Relaxed structures from a DFT study of N on O's site next to Ti on Hf's site in HfO2 (P21/c); at a 3-fold site of O

They can include metastable forms, forms that only their symmetry keeps from distorting, and reference structures, such as a clean host or a free molecule. Many lattices were held, and may come from another functional. Learned potentials proposed many of the starting structures, and made any amorphous part.

A supercell with the defect (31 Hf, 1 N, 63 O and 1 Ti atoms, charge +2, net moment 1 μB), relaxed in r2SCAN:
96
Lattice="1.7293 0 -10.4475 9.3624 0 5.2101 -5.1136 -10.3633 0.0068" pbc="T T T"
Hf 0.386 -2.396 -9.385
Hf -2.559 -10.224 -8.894
O -0.821 -6.18 -8.631
O 4.29 -0.934 -8.593
O 1.078 -9.013 -7.957
O 1.041 -3.855 -7.956
O 1.555 -6.509 -7.743
O 1.54 -1.329 -7.747
O -1.67 -9.344 -7.2
O 3.37 -4.272 -7.046
Hf 5.081 -0.206 -6.768
Hf -0.025 -5.423 -6.749
Hf 5.062 -5.367 -6.745
Hf 2.199 -7.984 -6.307
Hf 2.176 -2.813 -6.312
Hf 7.292 -2.797 -6.314
O -1.228 -6.885 -5.988
O 3.911 -6.882 -6.021
O 3.826 -1.604 -5.954
O 0.62 -9.105 -5.339
O 5.825 -9.04 -5.334
O 0.619 -3.934 -5.342
O 5.702 -3.914 -5.32
O 6.256 -6.46 -5.127
O 1.108 -6.447 -5.121
O 1.079 -1.264 -5.148
O 6.195 -1.264 -5.117
O -2.186 -8.694 -4.401
O 2.939 -8.653 -4.425
O 8.053 -3.495 -4.446
O 2.912 -3.432 -4.413
Hf -0.47 -7.566 -4.131
Hf 4.645 -7.563 -4.139
Hf -0.474 -2.4 -4.136
Hf 4.616 -2.338 -4.116
Hf -3.418 -10.215 -3.806
Hf 1.739 -10.147 -3.719
Hf 1.752 -4.973 -3.702
Hf 6.861 -4.967 -3.703
O -1.658 -6.07 -3.398
O 3.475 -6.047 -3.425
O 8.573 -0.883 -3.447
O 3.421 -0.787 -3.279
O 5.288 -9.054 -2.738
O 0.154 -9.043 -2.703
O 0.171 -3.855 -2.718
O 5.299 -3.847 -2.73
O 0.67 -6.52 -2.501
O 5.779 -6.528 -2.51
O 5.793 -1.35 -2.505
O 0.721 -1.319 -2.505
O 2.479 -9.502 -1.824
O 2.502 -4.309 -1.817
O 7.627 -4.332 -1.84
Hf 9.289 -0.226 -1.565
Hf -0.921 -5.397 -1.542
Hf 4.22 -5.392 -1.532
Hf 4.332 -0.256 -1.443
Hf 1.353 -7.982 -1.1
Hf 6.435 -7.976 -1.099
Hf 1.338 -2.816 -1.094
Hf 6.447 -2.842 -1.104
N -2.663 -9.349 -0.915
O -2.196 -6.931 -0.812
O 3.055 -6.898 -0.799
O 3.059 -1.705 -0.782
O 8.15 -1.743 -0.823
O -0.162 -9.104 -0.091
O 4.856 -9.119 -0.144
O -0.238 -3.931 -0.12
O 4.87 -3.928 -0.112
O 0.196 -6.443 0.098
O 5.364 -6.444 0.118
O 0.233 -1.256 0.094
O 5.394 -1.264 0.12
O -2.776 -9.017 0.42
O 2.113 -8.635 0.811
O 2.076 -3.464 0.79
O 7.184 -3.473 0.795
Hf -1.245 -7.537 1.084
Hf 3.806 -7.548 1.088
Hf 3.79 -2.378 1.096
Hf 0.941 -10.138 1.546
Hf 6.002 -4.957 1.517
Hf 0.897 -4.944 1.516
O 2.621 -6.039 1.803
O 7.788 -0.839 1.798
O 4.643 -9.005 2.535
O 4.436 -3.84 2.507
O 4.922 -1.309 2.723
O 4.909 -6.513 2.752
O 1.693 -9.463 3.416
O 6.741 -4.308 3.406
Hf 8.517 -0.196 3.7
Ti 5.448 -7.775 4.109
O 7.296 -1.707 4.389

A supercell with the defect (31 Hf, 1 N, 63 O and 1 Ti atoms, charge +2, net moment 1 μB), relaxed in HSE06:
96
Lattice="1.7293 0 -10.4475 9.3624 0 5.2101 -5.1136 -10.3633 0.0068" pbc="T T T"
Hf 0.38 -2.396 -9.388
Hf -2.559 -10.229 -8.89
O -0.824 -6.186 -8.614
O 4.28 -0.945 -8.578
O 1.09 -9.012 -7.963
O 1.054 -3.853 -7.964
O 1.545 -6.506 -7.737
O 1.532 -1.323 -7.743
O -1.666 -9.339 -7.209
O 3.38 -4.258 -7.063
Hf 5.075 -0.206 -6.767
Hf -0.028 -5.423 -6.748
Hf 5.055 -5.367 -6.745
Hf 2.204 -7.984 -6.307
Hf 2.182 -2.813 -6.313
Hf 7.295 -2.798 -6.316
O -1.237 -6.871 -5.974
O 3.901 -6.864 -6.001
O 3.821 -1.596 -5.942
O 0.631 -9.104 -5.346
O 5.839 -9.035 -5.342
O 0.63 -3.932 -5.35
O 5.714 -3.914 -5.329
O 6.249 -6.464 -5.118
O 1.096 -6.449 -5.114
O 1.069 -1.267 -5.142
O 6.184 -1.265 -5.109
O 8.063 -3.509 -4.466
O -2.176 -8.708 -4.418
O 2.952 -8.672 -4.446
O 2.924 -3.447 -4.431
Hf -0.474 -7.565 -4.131
Hf 4.642 -7.564 -4.138
Hf -0.479 -2.401 -4.137
Hf 4.613 -2.339 -4.116
Hf -3.415 -10.217 -3.812
Hf 1.743 -10.146 -3.721
Hf 1.756 -4.973 -3.702
Hf 6.867 -4.966 -3.704
O -1.67 -6.088 -3.38
O 3.463 -6.067 -3.406
O 8.562 -0.9 -3.429
O 3.414 -0.794 -3.269
O 5.297 -9.057 -2.746
O 0.164 -9.045 -2.71
O 0.182 -3.857 -2.727
O 5.311 -3.85 -2.738
O 0.658 -6.519 -2.493
O 5.77 -6.527 -2.502
O 0.711 -1.316 -2.502
O 5.781 -1.35 -2.497
O 7.638 -4.315 -1.858
O 2.492 -9.482 -1.844
O 2.514 -4.293 -1.835
Hf 9.284 -0.226 -1.566
Hf -0.928 -5.399 -1.541
Hf 4.215 -5.394 -1.532
Hf 4.328 -0.259 -1.441
Hf 1.357 -7.983 -1.1
Hf 6.441 -7.977 -1.099
Hf 1.343 -2.817 -1.097
Hf 6.451 -2.843 -1.105
N -2.658 -9.327 -0.91
O -2.21 -6.913 -0.79
O 3.042 -6.879 -0.779
O 3.051 -1.693 -0.767
O 8.137 -1.724 -0.804
O 4.868 -9.12 -0.152
O -0.153 -9.102 -0.098
O -0.227 -3.928 -0.128
O 4.882 -3.927 -0.12
O 0.184 -6.442 0.106
O 5.353 -6.448 0.127
O 0.22 -1.256 0.099
O 5.38 -1.265 0.126
O -2.771 -9.019 0.411
O 2.128 -8.656 0.79
O 2.086 -3.478 0.772
O 7.197 -3.494 0.773
Hf -1.248 -7.531 1.087
Hf 3.801 -7.547 1.089
Hf 3.783 -2.378 1.095
Hf 0.944 -10.135 1.545
Hf 6.007 -4.956 1.515
Hf 0.901 -4.942 1.515
O 2.611 -6.055 1.82
O 7.774 -0.859 1.817
O 4.663 -9.004 2.53
O 4.446 -3.844 2.498
O 4.909 -1.308 2.73
O 4.899 -6.516 2.767
O 1.707 -9.443 3.394
O 6.753 -4.288 3.385
Hf 8.513 -0.198 3.698
Ti 5.447 -7.769 4.116
O 7.284 -1.69 4.406

A supercell with the defect (31 Hf, 1 N, 63 O and 1 Ti atoms, charge +2, net moment 1 μB), relaxed in PBEsol:
96
Lattice="1.7293 0 -10.4475 9.3624 0 5.2101 -5.1136 -10.3633 0.0068" pbc="T T T"
Hf 0.387 -2.391 -9.386
Hf -2.565 -10.222 -8.892
O -0.821 -6.175 -8.632
O 4.289 -0.929 -8.596
O 1.079 -9.011 -7.952
O 1.044 -3.852 -7.953
O 1.54 -1.329 -7.751
O 1.556 -6.509 -7.744
O -1.668 -9.345 -7.203
O 3.374 -4.275 -7.045
Hf 5.082 -0.21 -6.767
Hf -0.024 -5.427 -6.749
Hf 5.068 -5.376 -6.743
Hf 2.196 -7.989 -6.306
Hf 2.175 -2.82 -6.313
Hf 7.29 -2.802 -6.313
O -1.229 -6.886 -5.99
O 3.909 -6.884 -6.019
O 3.825 -1.608 -5.957
O 0.62 -9.106 -5.336
O 5.828 -9.043 -5.332
O 0.619 -3.935 -5.34
O 5.703 -3.915 -5.318
O 1.078 -1.263 -5.152
O 6.256 -6.46 -5.129
O 1.106 -6.447 -5.122
O 6.194 -1.263 -5.119
O -2.184 -8.695 -4.406
O 2.941 -8.654 -4.425
O 8.054 -3.493 -4.447
O 2.913 -3.432 -4.414
Hf -0.469 -7.561 -4.131
Hf 4.647 -7.558 -4.139
Hf -0.472 -2.396 -4.136
Hf 4.617 -2.332 -4.115
Hf -3.421 -10.212 -3.807
Hf 1.736 -10.143 -3.719
Hf 1.749 -4.969 -3.701
Hf 6.858 -4.962 -3.704
O -1.661 -6.071 -3.397
O 3.472 -6.047 -3.424
O 8.572 -0.882 -3.446
O 3.42 -0.785 -3.282
O 5.288 -9.052 -2.736
O 0.155 -9.041 -2.701
O 0.17 -3.855 -2.715
O 5.299 -3.846 -2.729
O 0.668 -6.521 -2.502
O 5.779 -6.529 -2.512
O 5.791 -1.35 -2.507
O 0.72 -1.322 -2.51
O 2.48 -9.503 -1.824
O 2.505 -4.309 -1.818
O 7.627 -4.331 -1.84
Hf 9.29 -0.231 -1.565
Hf -0.921 -5.404 -1.54
Hf 4.223 -5.396 -1.532
Hf 4.328 -0.253 -1.441
Hf 1.351 -7.986 -1.1
Hf 6.433 -7.982 -1.1
Hf 1.334 -2.821 -1.095
Hf 6.443 -2.845 -1.105
N -2.656 -9.344 -0.915
O -2.196 -6.931 -0.806
O 3.054 -6.898 -0.798
O 3.054 -1.701 -0.782
O 8.148 -1.744 -0.822
O -0.164 -9.103 -0.086
O 4.855 -9.119 -0.144
O -0.237 -3.933 -0.118
O 4.868 -3.926 -0.11
O 0.198 -6.441 0.098
O 5.364 -6.442 0.114
O 0.232 -1.258 0.091
O 5.392 -1.262 0.119
O -2.771 -9.018 0.41
O 2.114 -8.634 0.81
O 2.078 -3.461 0.79
O 7.185 -3.473 0.794
Hf -1.241 -7.531 1.087
Hf 3.809 -7.543 1.088
Hf 3.792 -2.372 1.096
Hf 0.939 -10.132 1.547
Hf 5.999 -4.953 1.517
Hf 0.898 -4.939 1.517
O 2.622 -6.038 1.804
O 7.786 -0.837 1.798
O 4.646 -9.004 2.537
O 4.437 -3.839 2.509
O 4.911 -6.516 2.75
O 4.92 -1.31 2.721
O 1.695 -9.464 3.416
O 6.742 -4.309 3.407
Hf 8.519 -0.202 3.699
Ti 5.446 -7.79 4.108
O 7.294 -1.708 4.389

A supercell with the defect (31 Hf, 1 N, 63 O and 1 Ti atoms, charge +2, net moment 1 μB), relaxed in RPBE:
96
Lattice="1.7293 0 -10.4475 9.3624 0 5.2101 -5.1136 -10.3633 0.0068" pbc="T T T"
Hf 0.39 -2.396 -9.385
Hf -2.565 -10.22 -8.892
O -0.817 -6.173 -8.654
O 4.298 -0.918 -8.611
O 1.064 -9.01 -7.951
O 1.025 -3.855 -7.948
O 1.569 -6.513 -7.752
O 1.551 -1.336 -7.752
O -1.673 -9.345 -7.193
O 3.354 -4.301 -7.015
Hf -0.023 -5.425 -6.75
Hf 5.084 -0.206 -6.77
Hf 5.071 -5.372 -6.744
Hf 2.193 -7.985 -6.307
Hf 2.17 -2.816 -6.31
Hf 7.289 -2.797 -6.311
O 3.932 -6.916 -6.054
O -1.217 -6.904 -6.007
O 3.832 -1.618 -5.973
O 0.604 -9.108 -5.331
O 5.813 -9.045 -5.323
O 0.602 -3.938 -5.331
O 5.684 -3.918 -5.31
O 1.091 -1.257 -5.155
O 6.275 -6.461 -5.136
O 1.121 -6.444 -5.13
O 6.208 -1.262 -5.126
O -2.201 -8.674 -4.376
O 2.915 -8.619 -4.389
O 8.036 -3.471 -4.416
O 2.889 -3.403 -4.381
Hf -0.467 -7.564 -4.131
Hf 4.648 -7.562 -4.141
Hf -0.469 -2.398 -4.133
Hf 4.616 -2.337 -4.115
Hf -3.421 -10.212 -3.797
Hf 1.735 -10.147 -3.718
Hf 1.748 -4.974 -3.701
Hf 6.853 -4.968 -3.702
O 3.498 -6.011 -3.461
O 8.594 -0.85 -3.48
O -1.641 -6.042 -3.426
O 3.433 -0.772 -3.298
O 0.139 -9.037 -2.696
O 5.274 -9.05 -2.726
O 0.155 -3.849 -2.707
O 5.283 -3.842 -2.72
O 0.683 -6.523 -2.51
O 5.792 -6.533 -2.519
O 5.807 -1.352 -2.515
O 0.738 -1.322 -2.507
O 2.453 -9.539 -1.787
O 7.606 -4.359 -1.811
O 2.481 -4.342 -1.784
Hf 9.29 -0.227 -1.563
Hf -0.918 -5.397 -1.542
Hf 4.224 -5.392 -1.532
Hf 4.332 -0.25 -1.448
Hf 1.35 -7.981 -1.1
Hf 6.429 -7.977 -1.096
Hf 1.333 -2.817 -1.091
Hf 6.442 -2.84 -1.102
N -2.667 -9.371 -0.927
O 8.173 -1.778 -0.854
O -2.18 -6.957 -0.843
O 3.08 -6.934 -0.834
O 3.072 -1.723 -0.807
O -0.171 -9.106 -0.084
O 4.84 -9.12 -0.134
O -0.252 -3.937 -0.11
O 4.853 -3.929 -0.103
O 0.209 -6.44 0.09
O 5.378 -6.437 0.109
O 0.245 -1.257 0.088
O 5.41 -1.26 0.114
O -2.778 -9.024 0.409
O 2.088 -8.595 0.848
O 2.058 -3.435 0.819
O 7.16 -3.436 0.831
Hf -1.241 -7.54 1.08
Hf 3.811 -7.548 1.088
Hf 3.794 -2.375 1.096
Hf 0.94 -10.138 1.547
Hf 5.996 -4.955 1.519
Hf 0.897 -4.945 1.517
O 2.644 -6.008 1.771
O 7.819 -0.796 1.763
O 4.627 -9.002 2.547
O 4.422 -3.834 2.519
O 4.926 -6.517 2.738
O 4.936 -1.311 2.714
O 6.719 -4.34 3.44
O 1.671 -9.497 3.451
Hf 8.521 -0.194 3.702
Ti 5.455 -7.79 4.099
O 7.316 -1.738 4.355
